Relaxed structures from a DFT study of interstitial H in SiC (P63mc)

They can include metastable forms and reference structures, such as a clean host or a free molecule. Learned potentials proposed many of the starting structures, and made any amorphous part.

A periodic cell (C48HSi48, charge +1), relaxed in r2SCAN:
97
Lattice="0 0 10.0772 9.2335 5.3309 0 0 10.6619 0" pbc="T T T"
Si 4.614 2.667 0
Si 4.621 7.999 0
H 9.202 14.925 1.429
C 1.536 2.649 1.881
C 4.617 2.665 1.889
C 0 5.332 1.887
C 3.071 5.326 1.887
C 6.139 5.336 1.889
C 1.542 8.004 1.894
C 4.616 7.996 1.889
C 7.695 7.982 1.881
C 0.003 10.614 1.88
C 3.094 10.666 1.888
C 6.161 10.657 1.886
C 7.691 13.336 1.895
Si 1.533 4.442 2.521
Si 4.6 4.437 2.524
Si 3.08 7.1 2.523
Si 6.146 7.109 2.525
Si 9.23 7.137 2.52
Si 4.63 9.769 2.524
Si 7.699 9.773 2.522
Si 3.085 12.439 2.524
Si 6.15 12.43 2.523
Si 9.232 12.434 2.533
Si 7.603 4.427 2.578
Si 1.624 9.759 2.573
C 1.536 4.439 4.412
C 4.613 4.44 4.416
C 7.685 4.441 4.436
C 0 7.109 4.422
C 3.078 7.105 4.415
C 6.153 7.106 4.415
C 9.232 7.092 4.398
C 1.547 9.772 4.434
C 4.62 9.771 4.416
C 7.697 9.771 4.412
C 3.079 12.437 4.414
C 6.155 12.436 4.415
Si 1.544 2.665 5.033
Si 0.001 5.328 5.042
Si 3.075 5.329 5.042
Si 1.543 7.987 5.049
Si 4.615 7.996 5.043
Si 7.69 7.996 5.034
Si 0.001 10.658 5.045
Si 3.092 10.665 5.05
Si 6.159 10.66 5.042
Si 4.618 13.326 5.042
Si 7.691 13.316 5.05
Si 6.141 5.336 5.051
C 0 0.002 6.929
C 1.537 2.667 6.919
C 4.617 2.666 6.928
C 0.001 5.333 6.928
C 3.076 5.332 6.929
C 6.151 5.332 6.931
C 1.541 7.997 6.932
C 4.618 7.997 6.929
C 7.697 7.998 6.919
C 3.083 10.663 6.93
C 6.159 10.663 6.928
C 7.694 13.328 6.932
Si 1.55 0.895 7.541
Si 7.687 6.226 7.542
Si 0.002 3.558 7.552
Si 3.079 3.556 7.554
Si 6.153 3.555 7.558
Si 1.54 6.22 7.559
Si 4.614 6.222 7.56
Si 0.002 8.881 7.55
Si 3.083 8.886 7.558
Si 6.157 8.888 7.554
Si 4.622 11.553 7.559
Si 7.697 11.551 7.559
C 1.555 0.903 9.441
C 0.002 3.56 9.449
C 7.684 6.234 9.442
C 3.079 3.559 9.45
C 6.153 3.559 9.454
C 1.541 6.226 9.455
C 4.617 6.224 9.455
C 0.002 8.899 9.455
C 3.084 8.889 9.453
C 6.158 8.89 9.45
C 4.62 11.555 9.454
C 7.698 11.557 9.455
Si 0.003 0.048 9.962
Si 1.542 2.679 10.067
Si 0.001 5.338 10.076
Si 3.078 5.333 10.076
Si 6.148 5.331 10.074
Si 1.552 8 10.072
Si 7.693 8.01 10.067
Si 3.088 10.662 10.073
Si 6.158 10.665 10.075
Si 7.683 13.33 10.071

A periodic cell (C48HSi48, charge -1), relaxed in r2SCAN:
97
Lattice="0 0 10.0772 9.2335 5.3309 0 0 10.6619 0" pbc="T T T"
C 0.001 0 1.867
C 1.539 2.664 1.867
C 4.624 2.669 1.867
C -0.001 5.328 1.879
C 3.077 5.328 1.879
C 6.157 5.331 1.879
C 1.538 7.987 1.866
C 4.614 7.996 1.879
C 7.687 8 1.867
C 3.077 10.662 1.867
C 6.153 10.662 1.879
C 7.696 13.328 1.879
Si 3.083 1.78 2.498
Si 1.537 4.434 2.518
Si 4.618 4.441 2.51
Si 7.701 4.446 2.519
Si 0 7.104 2.51
Si 3.075 7.105 2.51
Si 6.153 7.109 2.51
Si 9.226 7.111 2.498
Si 1.538 9.764 2.498
Si 4.609 9.776 2.519
Si 7.69 9.772 2.51
Si 6.155 12.44 2.51
C 3.114 1.798 4.369
C 1.538 4.424 4.409
C 4.624 4.446 4.403
C 7.713 4.453 4.409
C 3.079 7.099 4.403
C 6.148 7.111 4.404
C 9.198 7.13 4.37
C 1.54 9.73 4.37
C 4.6 9.782 4.409
C 7.687 9.779 4.403
C 6.163 12.443 4.403
C 9.232 12.43 4.404
Si 1.54 2.603 5.05
Si 4.624 2.669 5.02
Si 0.005 5.32 5.025
Si 3.075 5.32 5.024
Si 6.17 5.332 5.025
Si 1.54 7.987 5.021
Si 4.611 8.005 5.025
Si 7.687 8.001 5.021
Si 6.145 10.664 5.025
Si 7.703 13.338 5.025
Si 0.062 0.035 5.053
Si 3.022 10.694 5.051
H 1.54 11.547 5.672
C 1.539 2.712 6.944
C 3.082 5.336 6.914
C 6.152 5.33 6.915
C 9.194 5.307 6.947
C 1.54 7.995 6.915
C 4.62 7.989 6.914
C 7.695 7.996 6.915
C 3.119 10.637 6.945
C 6.163 10.662 6.914
C 9.23 10.667 6.915
C 4.616 13.326 6.915
C 7.692 13.323 6.915
Si 1.541 6.217 7.542
Si 4.618 6.218 7.542
Si 6.155 8.886 7.542
Si 1.54 11.55 7.466
Si 7.695 11.55 7.542
Si 6.157 14.215 7.543
Si 0.001 3.564 7.552
Si 3.079 3.563 7.551
Si 7.689 6.215 7.551
Si 3.088 8.878 7.551
Si 4.627 11.545 7.551
Si 9.228 14.211 7.551
C 1.541 0.889 9.415
C 3.086 3.556 9.445
C 6.163 3.557 9.439
C 1.54 6.212 9.438
C 4.619 6.22 9.442
C 7.692 6.224 9.445
C 0.003 8.879 9.445
C 3.077 8.878 9.445
C 6.151 8.889 9.438
C 9.228 8.886 9.445
C 4.623 11.555 9.445
C 7.696 11.551 9.442
Si 0.01 0.005 10.053
Si 1.54 2.655 10.053
Si 4.623 2.669 10.063
Si -0.001 5.328 10.068
Si 3.079 5.328 10.068
Si 6.158 5.332 10.069
Si 1.539 7.989 10.063
Si 4.614 7.997 10.068
Si 7.689 8 10.063
Si 3.07 10.666 10.053
Si 6.154 10.664 10.069
Si 7.697 13.328 10.069

A periodic cell (C48HSi48, atomic moments summing to 0.6 μB), relaxed in r2SCAN:
97
Lattice="0 0 10.0772 9.2335 5.3309 0 0 10.6619 0" pbc="T T T"
C -0.001 -0.001 1.874
C 1.539 2.665 1.874
C 4.619 2.667 1.873
C 3.078 5.33 1.876
C 6.155 5.331 1.876
C 1.538 7.992 1.873
C 4.616 7.995 1.876
C 7.691 7.997 1.873
C 3.078 10.661 1.874
C 6.155 10.662 1.876
C 9.232 10.661 1.876
C 7.695 13.326 1.876
Si 3.079 1.777 2.499
Si 1.537 4.442 2.507
Si 4.616 4.441 2.507
Si 7.693 4.441 2.507
Si 3.076 7.106 2.507
Si 6.153 7.107 2.507
Si 9.23 7.108 2.499
Si 1.537 9.77 2.499
Si 4.616 9.772 2.507
Si 7.692 9.772 2.507
Si 6.155 12.438 2.507
Si 9.232 12.437 2.507
C 3.094 1.786 4.387
C 1.538 4.446 4.4
C 4.618 4.443 4.401
C 7.691 4.44 4.4
C -0.001 7.106 4.402
C 3.078 7.106 4.402
C 6.154 7.107 4.402
C 9.217 7.117 4.388
C 1.539 9.753 4.387
C 4.62 9.77 4.4
C 7.694 9.774 4.402
C 6.157 12.438 4.401
Si 0.002 0 5.027
Si 1.54 2.664 5.027
Si 4.624 2.669 5.026
Si 0 5.33 5.026
Si 3.079 5.33 5.026
Si 6.157 5.331 5.026
Si 1.54 7.989 5.026
Si 4.617 7.995 5.026
Si 7.689 8 5.027
Si 3.077 10.663 5.027
Si 6.156 10.663 5.026
Si 7.696 13.327 5.026
H 1.539 0.887 5.668
C 1.54 2.687 6.929
C 4.619 2.666 6.915
C -0.001 5.333 6.914
C 3.08 5.332 6.914
C 6.155 5.33 6.914
C 1.54 7.995 6.915
C 4.619 7.993 6.914
C 7.695 7.997 6.915
C 3.097 10.651 6.93
C 6.159 10.662 6.913
C 7.694 13.326 6.914
C 9.216 15.982 6.93
Si 3.084 3.559 7.55
Si 1.541 6.217 7.545
Si 4.619 6.219 7.545
Si 7.69 6.22 7.549
Si 0 8.878 7.549
Si 3.083 8.877 7.55
Si 6.156 8.886 7.545
Si 9.231 8.891 7.55
Si 1.541 11.55 7.544
Si 4.626 11.551 7.55
Si 7.696 11.55 7.545
Si 6.159 14.216 7.545
C 1.541 0.889 9.445
C -0.001 3.555 9.443
C 3.083 3.555 9.443
C 6.16 3.556 9.44
C 1.541 6.217 9.44
C 4.619 6.22 9.44
C 7.695 6.222 9.443
C 0.003 8.883 9.443
C 3.079 8.882 9.443
C 6.155 8.887 9.44
C 4.621 11.553 9.443
C 7.697 11.551 9.44
Si 0 -0.001 10.063
Si 1.54 2.667 10.063
Si 4.621 2.667 10.064
Si 0 5.331 10.065
Si 3.079 5.331 10.066
Si 6.156 5.331 10.066
Si 1.54 7.993 10.064
Si 4.617 7.996 10.066
Si 7.692 7.998 10.064
Si 3.08 10.661 10.063
Si 6.157 10.662 10.066
Si 7.696 13.327 10.066

A periodic cell (C48HSi48, charge +1), relaxed in r2SCAN:
97
Lattice="0 0 10.0772 9.2335 5.3309 0 0 10.6619 0" pbc="T T T"
Si 1.528 2.664 0.014
Si 4.659 2.765 0.049
Si 3.066 5.336 0.004
Si 6.157 5.346 0.003
Si 9.22 5.329 0
Si 1.521 7.978 0.004
Si 4.611 7.981 0.005
Si 7.693 7.998 0.002
Si 6.172 10.645 0.018
Si 9.224 10.653 0.002
Si 7.697 13.331 0.003
Si 3.011 10.564 0.051
C 1.532 2.662 1.892
C 4.616 2.668 1.901
C 3.069 5.328 1.889
C 6.149 5.33 1.888
C 9.226 5.327 1.886
C 1.53 7.991 1.889
C 4.61 7.99 1.889
C 7.687 7.993 1.886
C 3.071 10.65 1.902
C 6.138 10.666 1.884
C 9.224 10.659 1.886
C 7.69 13.325 1.887
Si 3.066 1.776 2.521
Si 1.53 4.44 2.524
Si 7.686 4.44 2.521
Si 4.609 4.454 2.53
Si 3.068 7.104 2.523
Si 6.149 7.104 2.523
Si 9.224 7.102 2.522
Si 1.519 9.762 2.53
Si 4.611 9.759 2.527
Si 7.691 9.766 2.516
Si 6.157 12.441 2.526
Si 9.226 12.433 2.522
C 1.533 4.438 4.417
C 4.611 4.442 4.417
C 3.072 7.104 4.415
C 6.151 7.104 4.414
C 9.228 7.103 4.415
C 1.53 9.766 4.417
C 4.613 9.767 4.414
C 7.69 9.768 4.406
C 3.073 12.433 4.411
C 6.152 12.433 4.412
C 9.228 12.433 4.414
C 7.688 15.099 4.413
Si 1.533 2.661 5.038
Si 4.614 2.665 5.027
Si 3.072 5.329 5.039
Si 6.153 5.328 5.037
Si 9.226 5.326 5.037
Si 1.533 7.989 5.039
Si 4.613 7.988 5.037
Si 7.69 7.991 5.036
Si 3.071 10.654 5.028
Si 6.158 10.654 5.022
Si 9.229 10.658 5.036
Si 7.693 13.323 5.036
C 1.54 2.658 6.931
C 3.075 5.327 6.928
C 6.153 5.327 6.925
C 1.534 7.99 6.926
C 4.613 7.99 6.926
C 7.692 7.991 6.925
C 6.168 10.646 6.911
C 3.079 10.652 6.921
C 9.23 10.655 6.926
C 4.62 13.321 6.919
C 7.692 13.322 6.924
C 9.231 15.986 6.926
Si 3.079 3.554 7.549
Si 3.074 8.872 7.549
Si 6.154 8.874 7.549
Si 1.533 11.54 7.549
Si 4.64 11.532 7.469
Si 7.696 11.548 7.547
Si 6.16 14.215 7.548
Si 1.534 6.213 7.554
Si 4.616 6.214 7.555
Si 7.693 6.216 7.553
Si 9.232 8.879 7.555
Si 9.231 14.21 7.555
H 3.622 12.121 9.235
C 6.172 3.568 9.447
C 1.524 6.211 9.45
C 7.689 6.227 9.449
C 3.07 8.853 9.449
C 6.138 8.896 9.449
C 4.575 11.569 9.415
C 7.672 11.553 9.448
C 3.084 3.549 9.458
C 4.613 6.214 9.452
C 9.232 8.881 9.451
C 1.546 11.536 9.458
C 9.231 14.213 9.452

A periodic cell (C48HSi48, charge +1), relaxed in r2SCAN:
97
Lattice="0 0 10.0772 9.2335 5.3309 0 0 10.6619 0" pbc="T T T"
C 1.526 2.684 1.91
C 4.606 2.671 1.882
C 3.069 5.339 1.896
C 6.148 5.337 1.879
C 9.223 5.337 1.883
C 1.528 8.003 1.882
C 4.607 8.005 1.881
C 7.683 7.999 1.882
C 3.066 10.669 1.884
C 6.143 10.67 1.88
C 9.218 10.67 1.894
C 7.682 13.335 1.881
Si 3.072 1.779 2.514
Si 4.618 4.443 2.503
Si 7.684 4.448 2.511
Si 1.526 4.47 2.484
Si 3.07 7.124 2.505
Si 6.141 7.112 2.51
Si 9.215 7.108 2.515
Si 1.527 9.78 2.512
Si 4.604 9.78 2.51
Si 7.668 9.772 2.502
Si 6.144 12.444 2.511
Si 9.217 12.455 2.504
C 4.633 4.435 4.398
C 7.687 4.444 4.407
C 3.071 7.119 4.402
C 6.144 7.109 4.407
C 9.213 7.098 4.409
C 1.527 9.771 4.409
C 4.602 9.775 4.406
C 7.655 9.763 4.397
C 3.075 12.429 4.407
C 6.144 12.44 4.408
C 9.218 12.448 4.4
C 1.528 4.417 4.452
Si 1.528 2.587 5.039
Si 6.166 5.336 5.036
Si 3.186 5.379 5.024
Si 1.528 8 5.039
Si 4.616 8.009 5.036
Si 7.679 7.989 5.039
Si 3.067 10.652 5.037
Si 6.126 10.668 5.036
Si 9.102 10.709 5.022
Si 4.611 13.322 5.038
Si 7.675 13.339 5.036
Si 9.222 15.984 5.039
H 1.525 4.732 5.531
C 1.53 2.665 6.919
C 4.608 2.667 6.921
C 3.073 5.336 6.909
C 6.146 5.335 6.921
C 9.223 5.334 6.925
C 1.528 8.002 6.922
C 4.606 8.003 6.922
C 7.683 8 6.922
C 3.066 10.666 6.924
C 6.145 10.665 6.921
C 9.218 10.665 6.908
C 7.684 13.331 6.922
Si 1.528 0.888 7.564
Si 3.075 3.551 7.555
Si 6.147 3.559 7.555
Si 1.529 6.236 7.556
Si 4.615 6.231 7.559
Si 7.686 6.223 7.556
Si 3.068 8.892 7.557
Si 6.145 8.889 7.556
Si 9.218 8.882 7.555
Si 4.606 11.552 7.555
Si 7.677 11.559 7.559
Si 9.222 14.221 7.556
C 3.07 3.561 9.449
C 6.146 3.56 9.446
C 1.53 6.223 9.448
C 7.687 6.225 9.448
C 3.069 8.892 9.449
C 6.147 8.89 9.447
C 9.224 8.891 9.449
C 4.607 11.556 9.446
C 9.224 14.221 9.448
C 1.53 0.898 9.459
C 4.607 6.226 9.451
C 7.685 11.556 9.451
Si 1.53 2.676 10.076
Si 4.609 2.668 10.07
Si 3.069 5.336 10.069
Si 6.148 5.336 10.069
Si 9.222 5.335 10.074
Si 1.528 8.006 10.07
Si 4.607 8.005 10.071
Si 7.681 7.999 10.07
Si 3.069 10.668 10.074
Si 6.142 10.666 10.07
Si 9.222 10.666 10.068
Si 7.683 13.335 10.07

A periodic cell (C48HSi48, charge -1), relaxed in r2SCAN:
97
Lattice="0 0 10.0772 9.2335 5.3309 0 0 10.6619 0" pbc="T T T"
Si 0.003 0.005 0
Si 1.542 2.671 0.001
Si 4.62 2.677 0.009
Si 0.004 5.335 -0.001
Si 3.08 5.336 0
Si 6.158 5.336 0
Si 1.536 7.999 0.009
Si 4.619 8.003 0.01
Si 7.705 7.996 0.01
Si 3.082 10.667 0.009
Si 6.158 10.666 0.011
Si 7.697 13.332 -0.001
C 0.002 0.006 1.891
C 1.541 2.671 1.892
C 4.62 2.676 1.896
C 0.004 5.338 1.891
C 3.081 5.335 1.891
C 6.158 5.335 1.891
C 1.535 7.998 1.897
C 4.62 7.997 1.9
C 7.704 7.999 1.898
C 3.077 10.669 1.899
C 6.162 10.669 1.901
C 7.698 13.332 1.89
Si 0.004 1.781 2.531
Si 3.08 1.786 2.526
Si 1.541 4.448 2.524
Si 4.619 4.448 2.53
Si 7.697 4.447 2.523
Si 0.001 7.113 2.531
Si 3.074 7.111 2.525
Si 6.163 7.111 2.525
Si 1.536 9.775 2.525
Si 4.618 9.778 2.527
Si 7.701 9.775 2.526
Si 6.157 12.449 2.525
C 0.002 1.783 4.425
C 3.08 1.789 4.413
C 1.542 4.448 4.418
C 4.619 4.446 4.424
C 7.697 4.448 4.417
C 0.005 7.115 4.424
C 3.074 7.108 4.411
C 6.165 7.109 4.411
C 1.535 9.775 4.412
C 4.62 9.776 4.419
C 7.704 9.776 4.413
C 6.159 12.451 4.413
Si 0.002 0.005 5.048
Si 1.542 2.672 5.049
Si 0.005 5.338 5.048
Si 3.082 5.335 5.049
Si 6.159 5.335 5.048
Si 4.62 7.986 5.034
Si 3.07 10.672 5.033
Si 6.17 10.674 5.035
Si 7.699 13.334 5.048
Si 1.549 8.005 5.062
Si 7.692 8.005 5.063
Si 4.62 13.326 5.062
C 1.53 2.681 6.934
C 0.015 5.342 6.933
C 3.078 5.321 6.935
C 6.161 5.32 6.933
C 9.223 5.342 6.934
C 4.619 7.939 6.885
C 1.57 8.019 6.945
C 7.67 8.016 6.946
C 3.029 10.698 6.886
C 6.21 10.697 6.886
C 4.619 13.302 6.945
C 7.708 13.339 6.933
Si 1.529 0.902 7.549
Si 4.62 6.208 7.548
Si 7.71 11.562 7.549
Si 3.087 3.543 7.561
Si 1.555 6.239 7.56
Si 7.686 6.237 7.56
Si 0.021 8.895 7.56
Si 3.178 8.945 7.587
Si 6.06 8.945 7.59
Si 9.219 8.894 7.561
Si 4.621 11.449 7.585
Si 6.155 14.204 7.56
H 4.621 9.776 8.146
C 1.541 0.896 9.453
C 0.006 3.559 9.459
C 3.081 3.56 9.46
C 6.161 3.56 9.458
C 1.543 6.225 9.459
C 4.62 6.222 9.452
C 7.699 6.222 9.459
C 0.003 8.891 9.459
C 3.065 8.881 9.486
C 6.177 8.88 9.487
C 4.622 11.574 9.484
C 7.701 11.556 9.453

A periodic cell (C92HSi92, charge +1), relaxed in r2SCAN:
185
Lattice="1.5389 7.9964 10.0772 10.7724 7.9964 0 -9.2335 10.6619 0" pbc="T T T"
Si -3.077 5.335 0
Si 6.148 5.331 0
Si -4.611 7.998 0.001
Si -1.537 8 0
Si 4.613 7.998 -0.001
Si -3.075 10.665 0
Si 0.001 10.666 0
Si 3.079 10.666 0
Si 6.156 10.665 0.001
Si -4.619 13.33 0.001
Si -1.542 13.33 0
Si 1.539 13.332 0.001
Si 4.62 13.33 0.001
H 1.504 17.6 1.413
C 1.533 2.645 1.883
C -0.001 5.328 1.886
C 3.074 5.326 1.888
C -4.613 7.994 1.89
C -1.537 7.998 1.887
C 1.537 7.998 1.886
C 4.611 7.996 1.888
C 7.678 8.002 1.889
C 9.236 10.645 1.882
C -6.139 10.665 1.89
C -3.073 10.663 1.888
C 0.002 10.666 1.887
C 3.078 10.666 1.888
C 6.156 10.663 1.89
C -4.618 13.327 1.89
C -1.541 13.329 1.888
C 1.539 13.335 1.889
C 4.618 13.329 1.889
C 7.696 13.322 1.889
C -3.082 15.992 1.89
C -0.005 16.004 1.894
C 3.081 16.003 1.894
C 1.542 18.607 1.879
Si -1.537 4.444 2.521
Si 1.534 4.442 2.52
Si -3.071 7.106 2.521
Si 0.001 7.11 2.518
Si 3.07 7.108 2.518
Si 6.136 7.104 2.523
Si -4.597 9.769 2.525
Si -1.533 9.775 2.52
Si 1.539 9.776 2.517
Si 4.613 9.775 2.519
Si 7.683 9.776 2.526
Si 10.769 9.797 2.518
Si -6.147 12.439 2.526
Si -3.078 12.438 2.522
Si -0.001 12.442 2.52
Si 3.078 12.442 2.52
Si 6.155 12.439 2.522
Si -4.621 15.102 2.522
Si -1.549 15.097 2.524
Si 1.538 15.102 2.533
Si 4.625 15.099 2.524
Si -0.093 17.755 2.581
Si 3.165 17.755 2.575
C 1.537 4.438 4.413
C -0.002 7.107 4.413
C 3.076 7.107 4.413
C -4.614 9.774 4.418
C -1.538 9.774 4.413
C 1.538 9.775 4.411
C 4.615 9.775 4.413
C 7.69 9.774 4.416
C -6.153 12.439 4.416
C -3.078 12.439 4.416
C -0.001 12.441 4.413
C 3.077 12.441 4.413
C 6.153 12.439 4.415
C 9.232 12.435 4.414
C -4.616 15.104 4.416
C -1.541 15.104 4.416
C 1.537 15.106 4.421
C 4.616 15.104 4.417
C 7.693 15.103 4.414
C -3.08 17.77 4.416
C -0.01 17.77 4.438
C 3.085 17.77 4.436
C 1.538 20.42 4.394
Si -0.002 5.331 5.035
Si -1.541 7.997 5.033
Si 1.537 7.999 5.03
Si 4.613 7.998 5.035
Si -3.074 10.663 5.042
Si 0 10.664 5.034
Si 3.076 10.665 5.034
Si 6.15 10.665 5.042
Si 9.227 10.661 5.038
Si -4.613 13.33 5.043
Si -1.54 13.325 5.041
Si 1.538 13.324 5.041
Si 4.615 13.326 5.042
Si 7.691 13.328 5.039
Si -6.155 15.993 5.035
Si -3.08 15.993 5.042
Si 6.157 15.992 5.042
Si 1.539 18.655 5.049
Si 3.082 21.322 5.037
Si -0.005 15.982 5.052
Si 3.08 15.983 5.051
Si -1.554 18.666 5.055
Si 4.63 18.664 5.055
C 1.538 7.999 6.925
C -3.077 10.665 6.93
C -0.002 10.666 6.923
C 3.078 10.666 6.923
C 6.154 10.664 6.929
C -4.616 13.33 6.931
C -1.54 13.33 6.929
C 1.538 13.328 6.928
C 4.616 13.33 6.929
C 7.694 13.329 6.928
C 10.771 13.328 6.926
C -6.156 15.994 6.926
C -3.078 15.996 6.929
C -0.002 15.994 6.932
C 3.078 15.993 6.932
C 6.155 15.995 6.929
C 9.23 15.994 6.923
C -4.615 18.66 6.924
C -1.541 18.662 6.934
C 1.54 18.66 6.927
C 4.62 18.662 6.934
C 0.002 21.324 6.924
C 3.076 21.323 6.924
Si -0.009 8.891 7.535
Si 3.085 8.892 7.535
Si -7.695 16.879 7.543
Si -1.54 11.555 7.557
Si 1.538 11.553 7.554
Si 4.617 11.555 7.557
Si 7.694 11.552 7.558
Si -3.077 14.22 7.56
Si 0 14.216 7.561
Si 3.076 14.216 7.56
Si 6.154 14.218 7.559
Si 9.23 14.218 7.553
Si -4.616 16.884 7.554
Si -1.539 16.884 7.562
Si 1.539 16.881 7.561
Si 4.617 16.883 7.561
Si 7.692 16.884 7.557
Si 0 19.549 7.561
Si 3.08 19.548 7.562
Si -3.079 19.551 7.561
Si 6.158 19.551 7.564
Si 1.539 22.213 7.556
Si 4.617 22.214 7.557
C 3.093 8.899 9.438
C 10.757 16.895 9.438
C -1.539 11.555 9.453
C 1.538 11.553 9.451
C 4.616 11.554 9.453
C -3.076 14.22 9.455
C 0 14.219 9.454
C 3.077 14.219 9.453
C 6.153 14.218 9.454
C 9.228 14.219 9.451
C -4.613 16.885 9.452
C -1.538 16.885 9.454
C 1.539 16.886 9.452
C 4.617 16.886 9.454
C 7.694 16.885 9.454
C -3.079 19.549 9.455
C 0.001 19.551 9.453
C 3.079 19.553 9.454
C 6.159 19.551 9.456
C -1.542 22.213 9.453
C 1.539 22.218 9.454
C 4.617 22.218 9.454
C 3.077 24.89 9.451
Si 1.54 8.046 9.949
Si -0.004 10.674 10.067
Si 3.08 10.674 10.068
Si 1.538 13.333 10.075
Si 4.615 13.332 10.076
Si 3.077 15.997 10.076
Si 9.223 15.992 10.072
Si -4.608 18.657 10.074
Si 1.525 23.99 10.069
Si 4.628 23.991 10.07

A periodic cell (C92HSi92, charge -1), relaxed in r2SCAN:
185
Lattice="1.5389 7.9964 10.0772 10.7724 7.9964 0 -9.2335 10.6619 0" pbc="T T T"
Si 1.539 2.665 0
Si 0.001 5.33 0.001
Si 3.077 5.329 0
Si -4.616 7.998 0
Si -1.537 7.997 0.001
Si 1.538 7.995 0.003
Si 4.614 7.995 0.001
Si 7.695 7.996 0.001
Si -6.155 10.661 0
Si -3.077 10.663 0.003
Si 6.153 10.662 -0.001
Si -1.539 13.328 0.002
Si 4.617 13.327 0.001
Si 0.001 15.992 0.003
Si 1.539 18.656 0
C 1.539 2.664 1.883
C 0.001 5.329 1.888
C 3.077 5.329 1.888
C -4.617 7.997 1.888
C -1.539 7.995 1.89
C 1.539 7.994 1.891
C 4.617 7.995 1.889
C 7.696 7.996 1.889
C -6.156 10.661 1.883
C -3.079 10.661 1.891
C 0.001 10.661 1.885
C 3.077 10.66 1.885
C 6.154 10.661 1.888
C 9.226 10.665 1.875
C -4.61 13.33 1.874
C -1.537 13.329 1.89
C 1.54 13.324 1.884
C 4.617 13.325 1.889
C 7.692 13.328 1.886
C -3.075 15.994 1.886
C 0.001 15.995 1.89
C 3.079 15.985 1.876
C 1.539 18.657 1.883
Si -1.54 4.442 2.517
Si 1.539 4.435 2.533
Si -3.079 7.109 2.52
Si 0 7.105 2.521
Si 3.078 7.104 2.522
Si 6.158 7.108 2.521
Si -4.622 9.776 2.534
Si -1.539 9.774 2.519
Si 1.538 9.773 2.518
Si 4.614 9.773 2.518
Si 7.694 9.774 2.518
Si 10.764 9.777 2.512
Si -6.147 12.442 2.512
Si -3.077 12.44 2.519
Si 0.002 12.438 2.518
Si 3.077 12.437 2.518
Si 6.155 12.438 2.52
Si -4.615 15.103 2.517
Si -1.536 15.106 2.521
Si 1.54 15.101 2.516
Si 4.617 15.103 2.518
Si 0.006 17.772 2.534
Si 3.078 17.76 2.513
C 1.539 4.422 4.42
C 0.001 7.105 4.415
C 3.078 7.104 4.415
C -4.634 9.783 4.421
C -1.541 9.773 4.414
C 1.538 9.773 4.414
C 4.613 9.773 4.414
C 7.688 9.774 4.412
C -3.071 12.439 4.413
C 0.001 12.437 4.414
C 3.078 12.438 4.415
C 6.157 12.436 4.415
C 9.229 12.444 4.412
C -6.12 12.46 4.38
C -4.613 15.108 4.411
C -1.537 15.107 4.415
C 1.536 15.097 4.412
C 4.619 15.098 4.413
C 7.692 15.107 4.414
C 3.078 17.726 4.381
C -3.075 17.772 4.414
C 0.016 17.779 4.422
C 1.501 20.456 4.379
Si 0.008 5.319 5.036
Si -1.539 7.995 5.036
Si 1.539 7.995 5.036
Si 4.617 7.994 5.037
Si -3.092 10.659 5.035
Si -0.003 10.661 5.037
Si 3.077 10.662 5.037
Si 6.155 10.66 5.037
Si 9.229 10.664 5.03
Si -4.612 13.329 5.03
Si -1.538 13.328 5.035
Si 1.537 13.327 5.037
Si 4.619 13.327 5.036
Si 7.695 13.331 5.036
Si -6.164 15.98 5.036
Si -3.078 15.994 5.036
Si 0.005 16.006 5.036
Si 3.077 15.987 5.031
Si 6.15 16.006 5.036
Si -1.525 18.656 5.036
Si 1.603 18.695 5.067
Si 4.552 18.694 5.067
Si 3.076 21.25 5.066
H 3.076 19.544 5.685
C 1.539 7.998 6.925
C -3.071 10.66 6.926
C 0.003 10.663 6.926
C 3.079 10.662 6.926
C 6.156 10.662 6.926
C -4.618 13.326 6.925
C -1.54 13.325 6.925
C 1.538 13.327 6.926
C 4.617 13.326 6.926
C 7.697 13.326 6.925
C 10.769 13.334 6.926
C -6.152 15.999 6.926
C -3.08 15.992 6.926
C -0.005 15.985 6.927
C 3.078 15.993 6.927
C 6.16 15.984 6.927
C 9.235 15.994 6.925
C -4.618 18.66 6.925
C -1.548 18.658 6.927
C 0.003 21.322 6.925
C 1.496 18.633 6.961
C 4.659 18.632 6.96
C 3.077 21.371 6.959
Si 3.077 19.545 7.473
Si 0 8.885 7.557
Si 3.078 8.885 7.558
Si -1.54 11.549 7.554
Si 7.701 11.549 7.554
Si 1.54 11.552 7.556
Si 4.619 11.551 7.556
Si -3.082 14.214 7.555
Si -0.004 14.214 7.555
Si 3.078 14.218 7.556
Si 6.159 14.213 7.555
Si 9.235 14.218 7.556
Si -7.695 16.881 7.556
Si -4.618 16.883 7.555
Si -1.54 16.88 7.556
Si 1.53 16.876 7.564
Si 4.626 16.876 7.564
Si 7.695 16.881 7.556
Si -3.079 19.545 7.555
Si -0.008 19.54 7.564
Si 6.162 19.54 7.563
Si 1.54 22.221 7.565
Si 4.615 22.219 7.562
C 4.617 11.549 9.45
C -1.541 11.551 9.448
C -4.616 16.881 9.45
C -3.078 19.546 9.45
C 3.077 19.546 9.429
C -1.537 22.213 9.448
C 3.078 8.884 9.45
C 1.538 11.55 9.45
C -3.077 14.217 9.452
C 0 14.215 9.452
C 3.078 14.214 9.452
C 6.155 14.214 9.452
C 9.234 14.217 9.452
C -1.537 16.882 9.453
C 1.54 16.875 9.459
C 4.616 16.875 9.459
C 7.694 16.88 9.454
C 10.772 16.881 9.45
C -0.005 19.55 9.459
C 6.159 19.549 9.458
C 1.535 22.215 9.459
C 4.622 22.211 9.455
C 3.079 24.876 9.451
Si -0.004 10.663 10.072
Si -1.54 13.328 10.075
Si 7.696 13.327 10.074
Si 1.548 18.663 10.065
Si 4.606 18.663 10.064
Si -3.074 21.325 10.071
Si 3.078 21.311 10.064
Si 4.618 23.983 10.073
